Relaxed structures: Fm-3m Al(100) on P6/mmm SrPd5(0001)

10 cells of Al(100) on 3 of SrPd5(0001), with [01-1] along [11-20]; the film is strained by −0.5% and −4.2% in the plane and +2.8% along its normal. The learned potential PET-MAD placed the film on the substrate, for up to three pairs of terminations. DFT then relaxed up to 6 Å on each side of the interface, with the rest of the substrate held and the rest of the film rigid, and the same atoms of each slab alone.

The interface (Al60Pd45Sr9), relaxed in r2SCAN+rVV10:
114
Lattice="5.3874 0 0 -2.6937 13.9968 0 0 0 35.84" pbc="T T F"
Pd 2.694 1.562 6.501
Pd 0.001 3.116 6.502
Pd 0.001 6.227 6.501
Pd 2.694 7.781 6.502
Pd 2.695 10.893 6.501
Pd 0.001 12.447 6.502
Sr -0.001 0.004 6.804
Sr 2.693 4.669 6.804
Sr -0.001 9.335 6.804
Pd 2.694 0.002 8.711
Pd 1.347 2.333 8.711
Pd 4.042 2.334 8.712
Pd 0 4.668 8.711
Pd -1.347 6.999 8.711
Pd 1.348 6.999 8.712
Pd 2.694 9.334 8.711
Pd -1.346 11.665 8.712
Pd 1.347 11.665 8.711
Pd 2.694 1.556 10.886
Pd 0 3.112 10.886
Pd 0 6.222 10.886
Pd 2.694 7.778 10.886
Pd 2.694 10.887 10.886
Pd 0 12.444 10.886
Sr 5.386 0.001 10.96
Sr 2.692 4.667 10.96
Sr -0.001 9.332 10.96
Pd 2.722 0.003 13.114
Pd 1.352 2.313 13.121
Pd 4.063 2.31 13.101
Pd -0.001 4.683 13.066
Pd 1.33 7.007 13.058
Pd 4.026 6.993 13.058
Pd 2.692 9.319 13.065
Pd -1.339 11.689 13.115
Pd 1.371 11.695 13.097
Sr 2.666 4.596 14.805
Sr -0.024 9.404 14.809
Sr 0.133 0.005 15.085
Pd -0.041 3.287 15.316
Pd -0.033 6.437 15.335
Pd 2.667 7.569 15.324
Pd 2.658 10.738 15.303
Pd 2.768 1.495 15.397
Pd 0.075 12.491 15.396
Pd 1.276 2.639 17.532
Pd 3.952 2.732 17.534
Pd 1.27 5.543 17.513
Pd 3.975 5.579 17.506
Pd -1.423 8.411 17.516
Pd 1.279 8.374 17.504
Pd 1.26 11.227 17.533
Pd -1.416 11.324 17.53
Pd 1.009 13.979 17.56
Al -0.125 1.323 19.108
Al -0.076 4.147 19.115
Al 2.611 4.151 19.119
Al -0.078 6.994 19.125
Al 2.615 6.962 19.124
Al -0.081 9.808 19.116
Al 2.618 9.812 19.11
Al 2.573 12.641 19.102
Al 2.544 1.37 19.218
Al -0.144 12.586 19.221
Al 1.236 2.792 21.212
Al 3.939 2.775 21.195
Al 1.252 5.581 21.177
Al 3.948 5.574 21.18
Al -1.439 8.38 21.175
Al 1.256 8.386 21.178
Al -1.457 11.168 21.212
Al 1.25 11.184 21.19
Al -1.487 13.978 21.18
Al 1.224 13.978 21.224
Al 2.583 1.386 23.246
Al -0.105 4.184 23.245
Al 2.589 4.181 23.247
Al -0.099 6.984 23.232
Al 2.594 6.976 23.233
Al -0.103 9.779 23.246
Al 2.588 9.775 23.245
Al -0.109 12.574 23.248
Al 2.587 12.575 23.249
Al -0.108 1.385 23.252
Al 1.241 2.781 25.307
Al 3.935 2.781 25.307
Al 1.241 5.58 25.307
Al 3.935 5.58 25.307
Al -1.453 8.38 25.307
Al 1.241 8.38 25.307
Al -1.453 11.179 25.307
Al 1.241 11.179 25.307
Al -1.453 13.978 25.307
Al 1.241 13.978 25.307
Al -0.108 1.382 27.363
Al 2.585 1.382 27.363
Al -0.108 4.181 27.363
Al 2.585 4.181 27.363
Al -0.109 6.98 27.363
Al 2.585 6.98 27.363
Al -0.109 9.78 27.363
Al 2.585 9.78 27.363
Al -0.109 12.579 27.363
Al 2.585 12.579 27.363
Al 1.239 2.779 29.428
Al 3.933 2.779 29.428
Al 1.239 5.578 29.428
Al 3.933 5.578 29.428
Al -1.455 8.378 29.428
Al 1.239 8.378 29.428
Al -1.455 11.177 29.428
Al 1.239 11.177 29.428
Al -1.455 13.976 29.428
Al 1.239 13.976 29.428

The strained slab of Fm-3m Al(100) alone (Al60), relaxed in r2SCAN+rVV10:
60
Lattice="5.3874 0 0 -2.6937 13.9968 0 0 0 24" pbc="T T F"
Al -0.109 1.383 6.859
Al 2.584 1.383 6.859
Al -0.109 4.183 6.859
Al 2.584 4.183 6.859
Al -0.109 6.982 6.859
Al 2.584 6.982 6.859
Al -0.109 9.781 6.859
Al 2.584 9.781 6.859
Al -0.109 12.581 6.859
Al 2.584 12.581 6.859
Al 1.238 2.783 8.912
Al 3.931 2.783 8.912
Al 1.238 5.583 8.912
Al 3.931 5.583 8.912
Al -1.456 8.382 8.912
Al 1.238 8.382 8.912
Al -1.456 11.181 8.912
Al 1.238 11.181 8.912
Al -1.456 13.981 8.912
Al 1.238 13.981 8.912
Al -0.109 1.383 10.946
Al 2.585 1.383 10.946
Al -0.109 4.183 10.946
Al 2.585 4.183 10.946
Al -0.109 6.982 10.946
Al 2.585 6.982 10.946
Al -0.109 9.781 10.946
Al 2.585 9.781 10.946
Al -0.109 12.581 10.946
Al 2.585 12.581 10.946
Al 1.239 2.783 13.023
Al 3.933 2.783 13.023
Al 1.239 5.582 13.023
Al 3.933 5.582 13.023
Al -1.455 8.382 13.023
Al 1.239 8.382 13.023
Al -1.455 11.181 13.023
Al 1.239 11.181 13.023
Al -1.455 13.98 13.023
Al 1.239 13.98 13.023
Al -0.11 1.383 15.08
Al 2.583 1.383 15.08
Al -0.11 4.183 15.08
Al 2.583 4.183 15.08
Al -0.11 6.982 15.08
Al 2.583 6.982 15.08
Al -0.11 9.781 15.08
Al 2.583 9.781 15.08
Al -0.11 12.581 15.08
Al 2.583 12.581 15.08
Al 1.237 2.781 17.144
Al 3.931 2.781 17.144
Al 1.237 5.58 17.144
Al 3.931 5.58 17.144
Al -1.457 8.38 17.144
Al 1.237 8.38 17.144
Al -1.457 11.179 17.144
Al 1.237 11.179 17.144
Al -1.457 13.978 17.144
Al 1.237 13.978 17.144

The interface (Al60Pd45Sr9), relaxed in r2SCAN+rVV10:
114
Lattice="5.3874 0 0 -2.6937 13.9968 0 0 0 38.4" pbc="T T F"
Pd 2.693 0.004 7.6
Pd 1.345 2.335 7.601
Pd 4.044 2.333 7.599
Pd 0 4.669 7.6
Pd 1.35 6.998 7.599
Pd 4.039 7.001 7.601
Pd 2.693 9.335 7.6
Pd -1.344 11.664 7.599
Pd 1.345 11.666 7.601
Sr 0.004 0.004 9.701
Sr 2.697 4.67 9.701
Sr 0.004 9.335 9.701
Pd 2.697 1.56 9.795
Pd 0.006 3.114 9.796
Pd 0.003 6.225 9.795
Pd 2.7 7.78 9.796
Pd 2.697 10.891 9.795
Pd 0.006 12.446 9.796
Pd 2.693 0 11.958
Pd 1.347 2.331 11.96
Pd 4.044 2.329 11.958
Pd 0 4.666 11.958
Pd -1.346 6.997 11.96
Pd 1.35 6.994 11.958
Pd 2.693 9.331 11.958
Pd -1.343 11.66 11.958
Pd 1.347 11.662 11.96
Sr 2.693 4.665 13.929
Sr 0.005 9.346 13.921
Sr 2.694 13.979 13.922
Pd -0.002 3.075 14.143
Pd 0.001 6.255 14.144
Pd 2.696 1.557 14.151
Pd 2.698 7.776 14.153
Pd 2.7 10.911 14.209
Pd -0.002 12.415 14.208
Pd 1.357 2.331 16.339
Pd 4.034 2.331 16.343
Pd 0.003 4.664 16.289
Pd 1.357 7.001 16.343
Pd 4.035 7 16.343
Pd 2.696 0.017 16.373
Pd 2.696 9.315 16.378
Pd -1.344 11.664 16.476
Pd 1.349 11.664 16.47
Sr 0.004 9.333 17.736
Sr -2.692 13.993 17.734
Sr 2.697 4.67 17.769
Pd 0.003 3.108 18.605
Pd 0.006 6.205 18.604
Pd 2.696 1.738 18.902
Pd 2.698 7.615 18.903
Pd 2.7 10.544 18.861
Pd 0 12.804 18.858
Al 1.359 0.437 20.599
Al 4.036 0.44 20.597
Al 1.361 3.238 20.589
Al 4.03 3.242 20.586
Al 1.365 6.127 20.588
Al 4.035 6.131 20.589
Al -1.353 8.93 20.602
Al 1.36 8.926 20.601
Al -1.344 11.68 20.577
Al 1.351 11.68 20.574
Al 0.005 1.866 22.628
Al 2.698 1.878 22.637
Al 0.004 4.684 22.618
Al 2.698 4.685 22.555
Al 0.003 7.502 22.629
Al 2.698 7.491 22.639
Al 0.005 10.322 22.623
Al 2.697 13.044 22.621
Al 2.696 10.273 22.658
Al 0.006 13.092 22.657
Al 1.348 0.484 24.672
Al 4.045 0.485 24.674
Al 1.357 3.287 24.652
Al 4.043 3.288 24.657
Al 1.354 6.082 24.657
Al 4.04 6.083 24.653
Al -1.34 8.886 24.673
Al 1.35 8.885 24.675
Al -1.342 11.684 24.679
Al 1.351 11.684 24.676
Al 0.004 1.886 26.731
Al 2.698 1.886 26.731
Al 0.004 4.685 26.731
Al 2.698 4.685 26.731
Al 0.004 7.484 26.731
Al 2.698 7.484 26.731
Al 0.004 10.284 26.731
Al 2.698 10.284 26.731
Al 0.004 13.083 26.731
Al 2.698 13.083 26.731
Al 1.348 0.486 28.788
Al 4.042 0.486 28.788
Al 1.348 3.286 28.788
Al 4.042 3.286 28.788
Al 1.348 6.085 28.788
Al 4.042 6.085 28.788
Al -1.345 8.884 28.788
Al 1.348 8.884 28.788
Al -1.345 11.684 28.788
Al 1.348 11.684 28.788
Al 0.002 1.884 30.852
Al 2.696 1.884 30.852
Al 0.002 4.683 30.852
Al 2.696 4.683 30.852
Al 0.002 7.482 30.852
Al 2.696 7.482 30.852
Al 0.002 10.282 30.852
Al 2.696 10.282 30.852
Al 0.002 13.081 30.852
Al 2.696 13.081 30.852
